Relaxed structures: amorphous SiO2/HfO2 with an oxide layer of 75% Na and 25% Be

Each slab has the added oxide between SiO2 below and HfO2 above. Learned potentials melted, quenched and relaxed it. DFT then relaxed only its middle, for up to 12 steps.

A slab (Be2Hf24Na6O101Si24), relaxed in r2SCAN:
157
Lattice="10.5 0 0 0 10.5 0 0 0 28" pbc="T T F"
O 0.461 9.756 5.266
O 0.655 1.933 5.372
O 9.621 7.134 5.461
O 3.019 0.403 5.699
O 9.746 4.379 5.765
Si 1.363 0.512 5.876
O 8.379 9.39 5.95
Si 9.87 8.713 5.96
Si 10.28 2.947 6.356
Si 9.252 5.818 6.409
O 5.738 10.232 6.379
O 7.651 5.815 6.815
O 3.642 8.702 6.817
Si 4.124 10.233 6.756
O 8.962 2.128 6.894
O 4.944 6.432 6.893
Si 7.14 9.61 7.007
O 2.16 6.698 7.356
O 0.056 8.493 7.413
O 1.25 0.537 7.492
Si 3.674 7.267 7.528
Si 6.43 6.566 7.607
O 0.745 3.134 7.672
O 6.796 8.162 7.67
O 10.139 5.967 7.766
Si 0.728 7.141 8.008
O 7.773 0.113 8.12
O 4.055 0.388 8.25
Si 8.644 1.46 8.346
Si 0.999 1.764 8.529
O 7.598 2.469 9.093
O 6.143 5.999 9.129
O 3.961 7.389 9.123
O 10.038 1.379 9.198
O 2.325 1.989 9.417
Si 3.752 1.192 9.631
O 0.868 7.219 9.613
Na 8.312 4.943 9.835
O 5.081 2.115 9.969
Na 7.32 8.639 10.149
Si 4.912 6.577 10.163
Si 6.659 2.021 10.367
O 8.804 7.028 10.419
O 3.506 0.194 10.837
O 7.073 0.502 10.771
O 4.004 5.408 10.79
Si 10.282 7.389 10.852
O 5.632 7.504 11.21
O 10.466 8.947 11.276
O 7.215 2.996 11.529
O 1.77 4.487 11.858
O 9.352 4.352 11.98
Si 3.211 5.231 12.226
O 0.184 6.507 12.188
Si 7.589 0.069 12.299
O 9.193 0.427 12.357
Si 3.169 10.45 12.422
Si 0.351 4.929 12.537
O 7.15 9.068 12.536
Si 0.009 9.938 12.54
O 1.511 0.131 12.55
Be 5.435 8.331 12.568
O 3.955 9.084 12.73
Si 8.033 3.7 12.765
Na 7.581 6.866 12.756
O 4.22 4.298 13.08
O 2.93 6.544 13.075
O 6.717 1 13.277
O 3.92 1.165 13.257
O 6.878 4.737 13.28
O 5.487 7.615 13.948
O 10.188 9.19 13.938
O 0.448 4.344 14.048
Si 5.341 1.292 14.094
O 8.687 3 14.076
Si 5.462 4.356 14.12
O 5.565 2.808 14.566
Hf 3.601 7.769 14.556
O 2.487 9.455 14.814
Si 9.703 3.907 15.048
Na 6.734 8.988 15.055
O 5.291 0.257 15.316
O 8.996 5.335 15.34
Na 2.271 1.28 15.372
O 5.317 5.317 15.371
Hf 0.8 8.814 15.517
O 1.773 7.018 15.581
O 10.217 2.997 16.294
O 4.07 7.777 16.691
Na 8.83 1.081 16.847
O 3.65 2.47 16.811
O 7.001 7.591 16.864
O 0.492 10.254 16.929
O 10.246 7.681 16.957
O 6.749 1.933 17.051
Hf 8.611 6.278 17.081
Hf 4.941 0.996 17.206
O 3.321 5.248 17.198
Hf 5.226 6.041 17.264
Hf 1.485 6.024 17.402
O 3.13 10.457 17.38
O 7.235 4.961 17.545
O 10.117 5.16 17.828
Be 1.733 0.369 18.05
Hf 0.037 3.247 18.443
O 5.378 9.847 18.394
O 8.563 9.885 18.384
Hf 6.817 3.23 18.503
Hf 3.44 3.533 18.458
Hf 3.511 8.782 18.463
Hf 6.988 8.669 18.591
Hf 10.321 8.94 18.588
O 1.532 1.855 18.734
O 5.158 4.547 18.695
O 1.66 4.42 18.79
O 1.815 7.29 18.831
O 8.725 2.436 18.925
O 5.078 2.048 19.025
O 5.207 7.319 18.981
O 8.659 7.309 18.994
O 1.618 9.727 19.109
O 3.42 3.19 20.625
O 6.922 3.191 20.626
O 10.423 3.189 20.628
O 3.423 8.441 20.623
O 6.925 8.442 20.623
O 10.425 8.442 20.622
O 3.422 0.663 20.819
O 6.924 0.665 20.82
O 10.422 0.662 20.822
O 3.423 5.914 20.821
O 6.92 5.913 20.82
O 10.419 5.914 20.822
Hf 1.672 1.777 21.11
Hf 5.173 1.778 21.108
Hf 8.674 1.779 21.111
Hf 1.671 7.027 21.106
Hf 5.172 7.029 21.107
Hf 8.67 7.027 21.108
Hf 3.421 4.441 22.21
Hf 6.92 4.441 22.21
Hf 10.421 4.441 22.212
Hf 3.422 9.691 22.208
Hf 6.923 9.692 22.208
Hf 10.422 9.689 22.209
O 1.673 0.337 22.636
O 5.171 0.337 22.632
O 8.671 0.338 22.637
O 1.672 3.146 22.583
O 5.171 3.145 22.58
O 8.673 3.147 22.583
O 1.671 5.587 22.633
O 5.171 5.587 22.635
O 8.668 5.587 22.636
O 1.671 8.396 22.577
O 5.174 8.397 22.578
O 8.672 8.396 22.579

A slab (Be2Hf24Na6O101Si24), relaxed in r2SCAN:
157
Lattice="10.5 0 0 0 10.5 0 0 0 28" pbc="T T F"
O 3.448 8.718 5.19
O 0.634 7.739 5.345
O 6.03 9.548 5.32
O 8.596 8.468 5.678
O 4.009 0.845 5.786
Si 2.166 7.961 5.916
Si 4.506 9.771 5.901
O 7.993 0.663 5.951
O 9.42 3.087 6.07
O 2.666 6.396 6.142
Si 7.485 9.611 6.093
O 9.349 5.873 6.162
Si 9.773 7.464 6.234
O 10.472 0.589 6.336
O 3.148 3.468 6.254
Si 9.185 1.55 6.63
Si 3.411 1.947 6.849
Si 9.834 4.478 6.875
Si 2.521 4.906 6.85
O 0.948 4.583 7.024
O 1.863 9.152 7.03
Si 1.078 0.036 7.392
O 2.069 1.305 7.507
O 4.611 9.432 7.499
O 7.209 9.273 7.656
O 10.144 7.732 7.811
O 4.399 2.02 8.146
O 8.902 1.745 8.23
O 3.348 5.159 8.207
O 9.188 4.302 8.364
Si 5.838 8.989 8.454
O 0.243 10.16 8.732
O 5.655 7.423 8.842
Si 10.392 8.61 9.178
Si 9.012 2.991 9.251
Si 4.753 1.112 9.511
O 5.646 10.215 9.523
Si 3.515 4.839 9.777
O 4.897 4.02 9.922
O 10.37 2.747 10.091
O 7.686 3.282 10.095
O 9.038 8.542 10.104
O 3.304 0.816 10.158
O 1.075 8.045 10.153
O 2.192 4.154 10.44
Si 5.403 6.874 10.357
O 3.912 6.231 10.515
O 5.694 1.871 10.626
Si 6.188 3.431 10.716
O 6.594 5.887 10.773
Si 0.975 3.298 11.134
O 5.384 8.142 11.375
Si 2.725 0.778 11.676
Si 8.944 8.042 11.666
Si 1.369 8.356 11.775
O 1.619 1.994 11.86
O 8.672 6.476 11.855
O 1.868 9.927 11.854
O 6.438 4.014 12.22
O 0.143 4.119 12.242
Na 6.338 0.5 12.287
Si 7.327 5.54 12.344
O 10.305 8.55 12.392
O 7.69 8.864 12.386
O 2.189 7.32 12.607
O 3.903 1.032 12.706
Si 6.251 8.167 12.751
Na 10.265 0.55 12.966
O 6.407 6.632 13.238
Na 4.028 6.106 13.328
Si 9.643 3.878 13.532
O 8.898 2.429 13.569
O 8.269 4.809 13.573
O 5.449 9.155 13.729
Be 4.484 1.379 14.069
O 6 1.55 14.254
O 2.85 9.471 14.685
Hf 7.167 2.986 14.824
O 0.052 4.234 14.8
Na 1.759 7.412 14.85
O 0.802 0.859 14.888
Na 1.864 2.902 14.879
Si 4.337 8.963 14.939
Be 2.255 0.346 15.01
O 5.712 4.329 15.085
O 3.546 1.329 15.302
O 4.282 7.395 15.298
O 5.044 9.615 16.305
O 8.745 2.739 16.364
Hf 10.064 0.856 16.55
O 8.463 10.076 16.477
Na 9.845 7.967 16.616
O 8.949 5.92 16.655
O 1.145 6.028 16.656
O 6.337 2.572 16.792
O 0.848 2.6 16.936
Hf 10.267 4.475 16.85
O 0.71 9.737 16.88
Hf 4.821 1.13 17.042
Hf 5.278 4.446 17.035
O 6.379 6.226 17.019
Hf 4.94 7.608 17.311
O 3.848 3.02 17.456
O 3.924 5.801 17.7
O 3.165 8.163 18
O 3.286 0.653 18.153
Hf 7.902 6.105 18.333
Hf 2.072 6.337 18.348
Hf 2.129 2.517 18.427
Hf 7.764 2.633 18.362
Hf 1.868 9.642 18.435
Hf 7.741 9.731 18.364
O 8.87 0.981 18.533
O 8.623 7.966 18.493
O 8.974 4.265 18.561
O 6.185 0.829 18.667
O 6.35 4.323 18.797
O 1.238 4.432 18.78
O 6.076 8.271 18.789
O 0.933 0.946 18.95
O 0.877 7.883 18.943
O 2.153 2.69 20.52
O 7.402 2.68 20.521
O 2.155 6.178 20.514
O 7.404 6.182 20.517
O 2.155 9.681 20.519
O 7.405 9.676 20.52
O 4.877 2.679 20.713
O 10.125 2.684 20.711
O 4.879 6.179 20.71
O 10.128 6.182 20.707
O 4.879 9.678 20.711
O 10.13 9.684 20.713
Hf 0.743 0.935 21.003
Hf 5.994 0.929 21.004
Hf 0.746 4.433 21.001
Hf 5.994 4.431 21.003
Hf 0.746 7.93 20.998
Hf 5.997 7.928 21.004
Hf 3.409 2.681 22.102
Hf 8.659 2.681 22.104
Hf 3.41 6.178 22.099
Hf 8.662 6.179 22.101
Hf 3.41 9.678 22.101
Hf 8.66 9.679 22.102
O 2.116 0.936 22.473
O 4.556 0.927 22.526
O 7.366 0.93 22.474
O 9.807 0.932 22.529
O 2.117 4.436 22.476
O 4.559 4.429 22.527
O 7.369 4.433 22.474
O 9.81 4.431 22.526
O 2.118 7.93 22.47
O 4.559 7.928 22.527
O 7.369 7.931 22.477
O 9.81 7.929 22.523

A slab (Be2Hf24Na6O101Si24), relaxed in r2SCAN:
157
Lattice="10.5 0 0 0 10.5 0 0 0 28" pbc="T T F"
O 0.962 0.732 5.322
O 6.463 9.793 5.268
O 8.982 10.395 5.329
O 3.79 0.089 5.55
O 8.366 7.775 5.506
O 9.45 2.54 5.57
O 7.145 3.904 5.649
Si 7.912 9.303 5.847
Si 9.97 1.032 5.929
O 9.337 5.275 5.879
O 4.889 5.607 5.952
O 4.597 8.189 5.996
Si 5.062 9.721 6.106
Si 2.286 0.317 6.186
O 4.737 3.018 6.192
Si 8.681 3.822 6.217
Si 5.747 4.28 6.384
Si 9.066 6.73 6.561
Si 4.341 6.861 6.857
O 0.046 7.358 6.891
O 1.889 9.407 6.897
O 2.49 1.681 7.059
O 2.732 6.909 7.202
Si 3.699 2.698 7.382
O 9.979 0.842 7.545
Si 1.471 7.931 7.455
O 7.829 9.237 7.481
O 5.452 10.163 7.645
O 8.748 3.639 7.837
O 8.011 6.479 7.82
O 3.157 4.156 7.922
O 6.177 4.528 7.935
O 5.326 6.929 8.167
Si 6.609 5.971 8.541
Si 6.807 9.943 8.535
O 4.516 2.015 8.601
O 0.675 4.201 8.561
O 1.168 8.321 8.947
O 7.788 0.638 9.102
Si 9.428 0.718 9.083
Si 9.744 3.674 9.088
Si 2.162 4.573 9.129
Na 3.58 0.17 9.329
O 2.36 6.12 9.632
O 9.782 2.171 9.78
O 6.276 9.12 9.803
O 10.09 9.998 10.003
O 9.107 4.692 10.144
O 7.001 6.128 10.109
Si 0.214 8.458 10.218
O 9.472 7.408 10.299
O 2.249 3.759 10.551
Si 8.535 6.106 10.697
Na 5.201 2.049 10.919
O 4.146 7.773 10.863
Si 2.714 7.036 10.976
Si 5.327 8.967 11.173
O 1.421 8.073 11.3
O 4.487 10.291 11.422
Si 1.87 4.526 11.949
O 0.355 5.068 12.015
Na 8.392 2.29 12.077
O 2.831 5.844 12.095
O 8.481 6.01 12.307
O 6.372 8.405 12.292
O 6.383 3.152 12.576
O 7.448 0.275 12.879
Be 7.522 9.234 12.923
O 2.043 3.458 13.109
Na 5.62 6.339 13.061
Si 9.852 5.68 13.173
Na 3.251 9.777 13.565
O 10.492 7.03 13.739
Si 5.813 3.164 14.041
O 4.213 2.713 14.112
O 3.765 7.628 14.056
O 8.636 9.032 14.122
O 9.568 4.57 14.284
O 9.557 1.77 14.375
Si 2.853 3.502 14.513
Hf 8.018 0.46 14.719
O 5.873 4.628 14.779
Be 9.499 3.221 14.936
O 3.073 5.074 14.922
O 6.513 2.025 15.085
Si 3.065 6.731 15.135
Hf 10.354 8.406 15.17
O 1.161 10.099 15.165
O 1.892 2.766 15.575
O 1.677 7.134 15.87
Hf 0.516 1.249 16.062
O 6.749 10.115 16.228
Na 0.216 5.25 16.34
O 9.416 10.384 16.347
O 9.43 7.226 16.424
O 9.713 3.035 16.465
O 4.091 6.823 16.514
O 4.26 10.222 16.648
O 4.371 3.162 16.7
Hf 5.47 5.019 16.721
Hf 5.505 1.397 16.884
O 6.642 6.715 16.898
Hf 5.614 8.509 17.015
O 6.932 4.032 17.436
O 1.778 1.348 17.731
O 1.835 4.95 17.927
O 7.114 1.476 18.018
Hf 8.554 3.191 18.107
Hf 2.917 3.267 18.081
Hf 2.705 6.782 18.125
Hf 8.388 6.961 18.061
Hf 8.356 10.268 18.104
O 1.799 8.553 18.161
Hf 2.884 10.182 18.169
O 7.017 8.684 18.362
O 4.303 5.022 18.536
O 9.3 5.096 18.525
O 9.583 1.423 18.623
O 4.266 1.48 18.603
O 4.318 8.45 18.574
O 9.495 8.585 18.644
O 3.105 3.257 20.237
O 8.358 3.269 20.216
O 3.107 6.755 20.23
O 8.36 6.767 20.214
O 3.104 10.267 20.23
O 8.357 10.273 20.216
O 0.383 3.267 20.429
O 5.63 3.267 20.419
O 0.386 6.77 20.421
O 5.631 6.765 20.41
O 0.382 10.269 20.426
O 5.628 10.269 20.414
Hf 4.51 1.517 20.716
Hf 9.767 1.519 20.708
Hf 4.513 5.015 20.715
Hf 9.768 5.019 20.704
Hf 4.515 8.515 20.707
Hf 9.77 8.519 20.705
Hf 1.848 3.264 21.821
Hf 7.102 3.269 21.801
Hf 1.85 6.764 21.815
Hf 7.101 6.769 21.796
Hf 1.85 10.265 21.817
Hf 7.098 10.27 21.799
O 0.698 1.516 22.245
O 3.141 1.509 22.194
O 5.95 1.519 22.235
O 8.389 1.523 22.173
O 0.697 5.019 22.241
O 3.14 5.014 22.189
O 5.95 5.022 22.235
O 8.39 5.023 22.168
O 0.699 8.517 22.242
O 3.142 8.51 22.178
O 5.95 8.519 22.229
O 8.389 8.52 22.166

A slab (Be2Hf24Na6O101Si24), relaxed in r2SCAN:
157
Lattice="10.5 0 0 0 10.5 0 0 0 28" pbc="T T F"
O 3.967 4.629 5.211
O 3.258 1.998 5.446
O 1.226 3.705 5.502
O 4.621 7.228 5.544
Si 2.859 3.557 5.806
O 6.643 5.344 5.874
Si 5.016 5.669 5.958
O 6.356 9.007 6.208
O 9.648 1.973 6.274
O 9.304 4.615 6.254
O 8.404 7.239 6.312
O 3.869 9.921 6.263
O 8.76 9.915 6.435
Si 10.417 3.417 6.485
Si 4.815 8.59 6.478
Si 8.084 5.656 6.639
Si 3.644 0.997 6.693
Si 7.81 8.662 6.84
Si 8.967 0.831 7.223
O 5.014 1.647 7.282
O 2.965 3.715 7.417
O 4.716 5.544 7.536
O 2.458 1.23 7.835
O 7.546 1.38 7.781
O 0.539 3.223 8.003
O 4.599 8.04 8.007
O 2.336 6.853 8.191
O 8.011 5.58 8.267
Si 6.07 1.26 8.428
Si 2.073 2.758 8.37
Si 3.93 6.607 8.433
O 9.85 0.458 8.517
O 7.625 8.585 8.473
O 5.637 10.237 8.797
O 10.43 6.488 8.991
O 0.984 8.976 9.083
Si 1.231 7.379 9.261
Si 9.191 5.564 9.418
O 6.033 2.427 9.603
Si 10.244 9.937 9.698
Si 7.294 9.562 9.805
Na 3.324 10.312 9.759
O 2.308 2.61 9.937
O 9.923 4.221 10.029
O 4.074 6.083 9.979
O 8.93 9.226 10.26
O 7.424 0.592 10.538
Na 6.344 6.438 10.707
O 1.854 7.116 10.749
O 8.393 5.782 10.847
O 0.475 0.258 10.866
O 6.365 8.749 10.938
Si 6.915 2.089 10.96
Si 2.923 5.977 11.205
O 8.103 3.111 11.4
Si 2.109 2.962 11.537
Si 9.099 4.369 11.458
O 2.157 4.593 11.461
O 4.57 0.087 11.821
Be 4.593 1.607 12.115
O 5.974 2.177 12.247
O 0.742 2.346 12.195
Si 5.711 9.523 12.23
O 3.307 2.32 12.349
Si 0.181 0.8 12.384
O 3.804 6.249 12.501
O 9.938 4.715 12.767
O 9.102 0.829 12.901
O 9.262 8.633 12.917
O 6.47 6.431 13.021
O 4.813 8.511 13.147
O 6.875 10.05 13.25
Si 4.983 6.909 13.366
O 0.872 10.276 13.392
Si 8.487 9.895 13.475
O 0.967 6.811 13.639
Na 3.03 10.19 13.725
Na 7.273 2.12 14.127
Si 0.007 5.56 14.059
Hf 0.167 8.444 14.446
O 7.768 4.16 14.515
O 9.292 6.416 14.787
Hf 7.272 5.884 14.884
O 4.858 6.525 14.907
O 0.856 4.619 15.071
O 8.812 9.707 15.1
O 1.878 9.06 15.281
Be 3.716 6.23 15.834
O 3.55 4.89 16.549
Na 8.53 3.637 16.628
O 6.429 5.018 16.644
O 7.183 7.389 16.551
O 6.6 2.272 16.677
O 3.297 2.425 16.749
O 0.052 2.564 16.689
Hf 1.628 3.756 16.705
Na 5.15 8.599 16.651
O 3.238 7.313 16.784
O 10.389 8.049 16.78
Hf 8.361 8.996 17.027
Hf 5.099 3.556 17.179
Hf 1.982 8.938 17.206
O 6.649 9.954 17.416
O 3.671 10.009 17.482
O 8.948 0.162 17.972
O 1.346 5.265 17.995
O 1.31 0.124 18.134
O 8.744 5.387 18.112
Hf 3.162 1.168 18.339
Hf 7.027 1.176 18.271
Hf 10.335 1.53 18.345
Hf 6.853 6.237 18.262
Hf 10.279 6.575 18.327
Hf 3.455 6.187 18.448
O 5.053 4.87 18.722
O 5.074 2.13 18.764
O 1.644 2.606 18.82
O 5.092 7.441 18.763
O 8.551 7.844 18.803
O 8.555 2.5 18.851
O 1.672 7.675 18.859
O 3.341 1.264 20.47
O 6.838 1.266 20.469
O 10.337 1.264 20.466
O 3.341 6.514 20.469
O 6.834 6.515 20.47
O 10.339 6.513 20.466
O 3.342 3.791 20.661
O 6.836 3.792 20.663
O 10.341 3.789 20.661
O 3.342 9.041 20.662
O 6.837 9.043 20.66
O 10.339 9.041 20.661
Hf 1.591 2.675 20.949
Hf 1.589 7.927 20.947
Hf 8.588 7.926 20.95
Hf 5.089 2.674 20.953
Hf 8.588 2.675 20.95
Hf 5.09 7.924 20.951
Hf 10.341 5.261 22.049
Hf 3.342 0.01 22.053
Hf 6.84 0.012 22.052
Hf 10.34 0.014 22.05
Hf 3.341 5.261 22.052
Hf 6.838 5.26 22.054
O 1.586 1.307 22.423
O 5.093 1.305 22.429
O 8.591 1.305 22.425
O 1.587 6.555 22.419
O 5.089 6.554 22.427
O 8.591 6.552 22.42
O 1.592 4.113 22.476
O 5.088 4.111 22.484
O 8.589 4.111 22.476
O 1.592 9.365 22.474
O 5.09 9.362 22.48
O 8.588 9.363 22.476

A slab (Be2Hf24Na6O101Si24), relaxed in r2SCAN:
157
Lattice="10.5 0 0 0 10.5 0 0 0 28" pbc="T T F"
O 2.502 4.258 5.078
O 5.231 5.897 5.3
O 10.445 3.09 5.496
Si 3.899 4.96 5.727
O 7.493 2.953 5.922
O 7.966 6.501 5.957
Si 1.437 3.488 6.091
O 4.702 3.563 6.055
Si 9.06 3.06 6.437
Si 6.396 6.218 6.444
O 0.376 6.528 6.47
O 3.147 6.063 6.7
O 2.119 2.193 6.755
Si 6.14 3.351 6.804
Si 9.309 6.097 6.84
O 9.16 4.525 7.081
O 5.918 7.503 7.3
O 6.425 4.864 7.381
Si 1.668 5.991 7.39
O 9.197 1.808 7.47
O 1.319 4.409 7.451
O 5.834 2.175 7.874
O 5.696 10.062 8.038
O 3.481 0.656 8.12
Si 2.323 1.757 8.307
O 9.209 6.753 8.288
Si 5.029 0.92 8.538
Si 6.169 8.598 8.459
O 7.749 8.847 8.65
O 0.892 1.212 8.829
O 1.892 6.64 8.87
Si 9.854 1.72 8.952
O 2.793 2.839 9.431
Si 8.662 7.71 9.399
O 9.173 0.504 9.823
O 9.537 3.065 9.761
O 5.444 8.039 9.779
O 10.435 5.373 10.008
O 5.262 1.4 10.131
Si 0.693 6.78 10.075
O 10.105 8.025 10.116
O 6.487 3.94 10.196
Na 3.482 5.306 10.229
O 7.707 6.661 10.183
Si 9.812 4.196 10.885
Si 7.148 5.298 10.899
Si 6.208 2.486 10.965
Be 2.667 2.756 10.99
Si 5.396 7.569 11.338
Si 8.73 0.611 11.378
O 7.528 1.678 11.383
O 1.471 6.705 11.447
O 3.841 7.345 11.55
O 8.448 4.68 11.638
O 5.916 6.035 11.653
O 1.935 1.699 11.841
O 3.377 3.839 11.869
O 0.314 3.686 11.999
O 8.341 9.713 12.107
O 5.989 8.749 12.238
O 9.902 1.189 12.322
Si 2.459 7.655 12.313
O 5.676 2.912 12.43
O 2.028 9.139 12.391
Na 3.459 0.226 12.727
Si 0.653 2.227 12.655
Si 4.334 3.542 13.123
Si 7.319 8.94 13.183
Na 0.188 9.699 13.534
O 7.933 7.506 13.553
O 2.571 6.81 13.748
O 3.853 2.257 14.034
O 4.63 4.756 14.145
O 0.595 2.383 14.22
O 10.477 6.881 14.44
O 7.063 9.835 14.503
Na 8.633 2.013 14.802
O 5.063 7.898 14.818
Si 1.445 7.225 14.925
O 1.677 8.806 15.105
Hf 8.623 6.58 15.213
Hf 4.156 6.317 15.29
O 4.457 0.101 15.545
Si 3.735 1.567 15.488
O 10.158 0.312 15.624
Be 0.703 1.595 15.558
O 8.71 4.671 15.558
O 2.216 0.992 15.66
O 2.19 6.444 16.147
Hf 5.991 9.244 16.188
O 6.994 7.312 16.438
O 4.155 2.535 16.712
Hf 2.627 9.67 16.654
O 9.469 7.46 16.845
O 0.47 2.584 16.881
Hf 9.688 9.601 17.041
O 7.951 2.345 17.075
Na 6.169 3.966 17.168
Na 2.302 4.21 17.176
O 4.537 5.639 17.2
O 4.192 8.481 17.175
Hf 9.359 3.957 17.412
O 7.697 9.7 17.361
O 1.02 8.904 17.6
O 0.358 5.247 17.929
O 5.641 0.31 17.962
O 7.945 5.223 18.187
O 2.571 0.433 18.259
Hf 7.838 7.125 18.355
O 9.674 0.403 18.536
Hf 7.532 1.125 18.507
Hf 0.674 7.066 18.51
Hf 4.271 1.652 18.619
Hf 4.347 7.037 18.571
Hf 0.822 1.676 18.655
O 6.028 2.602 19.102
O 2.534 2.837 19.109
O 2.539 7.551 19.13
O 6.076 7.852 19.087
O 9.68 2.903 19.155
O 9.506 8.001 19.17
O 0.789 1.523 20.746
O 4.287 1.523 20.747
O 7.789 1.526 20.745
O 0.79 6.774 20.748
O 4.288 6.774 20.749
O 7.792 6.775 20.748
O 4.294 4.05 20.942
O 0.795 4.051 20.943
O 7.794 4.052 20.94
O 0.793 9.3 20.942
O 4.293 9.299 20.943
O 7.793 9.301 20.94
Hf 2.543 2.935 21.232
Hf 6.044 2.937 21.23
Hf 9.544 2.937 21.23
Hf 2.542 8.186 21.234
Hf 6.043 8.187 21.232
Hf 9.543 8.187 21.233
Hf 0.793 0.272 22.33
Hf 4.294 0.273 22.331
Hf 7.794 0.273 22.329
Hf 0.795 5.522 22.333
Hf 4.295 5.52 22.333
Hf 7.795 5.522 22.332
O 2.54 1.565 22.705
O 6.041 1.567 22.701
O 9.54 1.567 22.702
O 2.54 6.815 22.708
O 6.041 6.816 22.704
O 9.543 6.816 22.706
O 2.546 4.374 22.758
O 6.046 4.375 22.756
O 9.544 4.375 22.756
O 2.544 9.624 22.757
O 6.045 9.625 22.755
O 9.543 9.625 22.756

A slab (Be2Hf24Na6O101Si24), relaxed in r2SCAN:
157
Lattice="10.5 0 0 0 10.5 0 0 0 28" pbc="T T F"
O 4.016 4.548 5.317
O 1.372 5.433 5.436
O 9.2 5.596 5.389
O 5.059 8.904 5.397
O 6.581 5.103 5.523
O 3.246 7.139 5.496
O 7.426 7.683 5.562
O 7.062 10.428 5.635
O 5.934 2.507 5.68
O 8.515 2.015 5.784
O 2.529 9.743 5.775
Si 2.9 5.617 5.904
O 0.161 3.307 5.956
Si 5.436 4.038 5.988
Si 7.759 6.128 5.971
O 0.315 0.647 6.086
Si 0.003 4.905 6.11
Si 3.629 8.592 6.068
Si 6.535 8.962 6.064
Si 7.073 1.446 6.214
Si 9.963 1.967 6.486
Si 1.467 10.311 6.859
O 2.956 5.472 7.529
O 5.168 4.098 7.603
O 7.894 6.068 7.582
O 0.84 8.974 7.578
O 10.377 5.223 7.709
O 3.792 8.636 7.704
O 6.391 8.9 7.702
O 7.075 1.338 7.833
O 2.117 0.875 7.933
O 9.82 1.981 8.106
O 5.305 6.587 8.063
Si 4.356 5.309 8.328
O 4.625 1.343 8.412
Si 5.158 8.145 8.445
Si 9.157 5.873 8.561
Si 0.229 8.645 9.042
Si 3.14 1.355 9.097
Si 6.056 1.698 9.06
Na 0.9 3.652 9.104
O 9.786 7.301 9.085
O 9.856 9.981 9.259
Si 9.637 1.048 9.47
O 2.839 2.835 9.502
O 6.631 3.125 9.686
O 8.856 4.754 9.69
O 4.221 5.371 9.988
O 5.099 8.507 9.951
O 1.358 8.573 10.209
O 2.992 0.231 10.313
O 5.878 0.766 10.379
O 8.319 0.987 10.392
O 0.21 1.853 10.381
Si 7.54 4.187 10.505
O 6.697 5.524 10.768
Si 2.162 9.63 11.18
Si 7.109 0.346 11.318
Si 5.187 5.813 11.308
Be 5.77 8.418 11.278
Na 3.438 3.486 11.395
O 6.947 9.316 11.745
Si 0.663 1.598 11.923
O 8.12 3.616 11.918
O 1.054 0.019 12.024
O 5.234 7.229 12.08
O 1.775 2.58 12.412
O 3.009 8.929 12.371
O 4.783 4.782 12.483
O 7.127 1.279 12.645
O 9.78 1.721 12.822
Si 8.25 2.395 12.974
Na 3.09 0.876 13.4
Be 4.515 5.178 13.9
Na 6.974 8.597 14.011
Hf 3.288 8.068 14.218
O 9.046 9.872 14.247
Na 1.522 3.593 14.352
O 1.352 7.676 14.421
O 8.345 2.592 14.554
O 3.726 4.076 14.63
O 4.55 6.557 14.729
O 4.494 9.582 14.73
O 1.188 1.372 14.921
O 8.582 7.048 14.942
Hf 9.737 1.096 15.01
Hf 10.064 8.365 15.016
O 4.497 1.541 15.052
Si 4.285 3.027 15.7
Si 4.577 0.17 15.937
O 0.076 10.036 16.328
O 5.675 3.429 16.363
O 3.164 8.038 16.449
O 6.607 8.048 16.596
O 2.955 2.782 16.681
O 10.103 2.151 16.785
Na 1.491 6.545 16.823
Hf 4.859 6.868 16.843
O 3.222 0.093 16.873
Hf 8.167 6.644 16.899
O 9.991 7.639 16.916
O 5.763 0.072 16.995
Hf 1.453 1.224 17.009
O 8.691 4.774 17.239
O 3.655 5.508 17.531
O 6.367 5.736 17.693
O 1.011 4.791 17.904
O 8.404 10.291 18.115
Hf 9.94 3.576 18.184
Hf 6.48 3.773 18.163
Hf 6.744 9.298 18.221
Hf 2.8 3.975 18.344
Hf 2.83 9.017 18.263
Hf 10.051 9.194 18.252
O 1.264 10.353 18.505
O 4.741 8.138 18.617
O 1.311 2.451 18.739
O 8.22 7.79 18.721
O 8.112 2.725 18.78
O 4.734 2.957 18.8
O 1.324 7.846 18.755
O 2.989 3.853 20.382
O 6.491 3.854 20.381
O 9.99 3.853 20.38
O 2.988 9.105 20.393
O 6.491 9.104 20.391
O 9.988 9.104 20.396
O 2.99 1.324 20.58
O 6.487 1.325 20.581
O 9.988 1.326 20.582
O 2.989 6.579 20.585
O 6.488 6.578 20.585
O 9.989 6.578 20.586
Hf 1.239 2.439 20.863
Hf 4.739 2.438 20.865
Hf 8.238 2.44 20.863
Hf 1.239 7.692 20.878
Hf 4.74 7.691 20.875
Hf 8.239 7.692 20.876
Hf 2.988 5.1 21.968
Hf 6.488 5.101 21.968
Hf 9.988 5.099 21.968
Hf 2.989 10.355 21.975
Hf 6.488 10.353 21.974
Hf 9.987 10.357 21.977
O 1.238 3.804 22.338
O 4.74 3.804 22.338
O 8.241 3.805 22.338
O 4.743 9.057 22.349
O 1.239 1.001 22.392
O 4.737 0.999 22.396
O 8.236 1.001 22.393
O 1.239 6.245 22.397
O 4.737 6.245 22.398
O 8.236 6.245 22.396
O 1.24 9.059 22.353
O 8.237 9.058 22.352
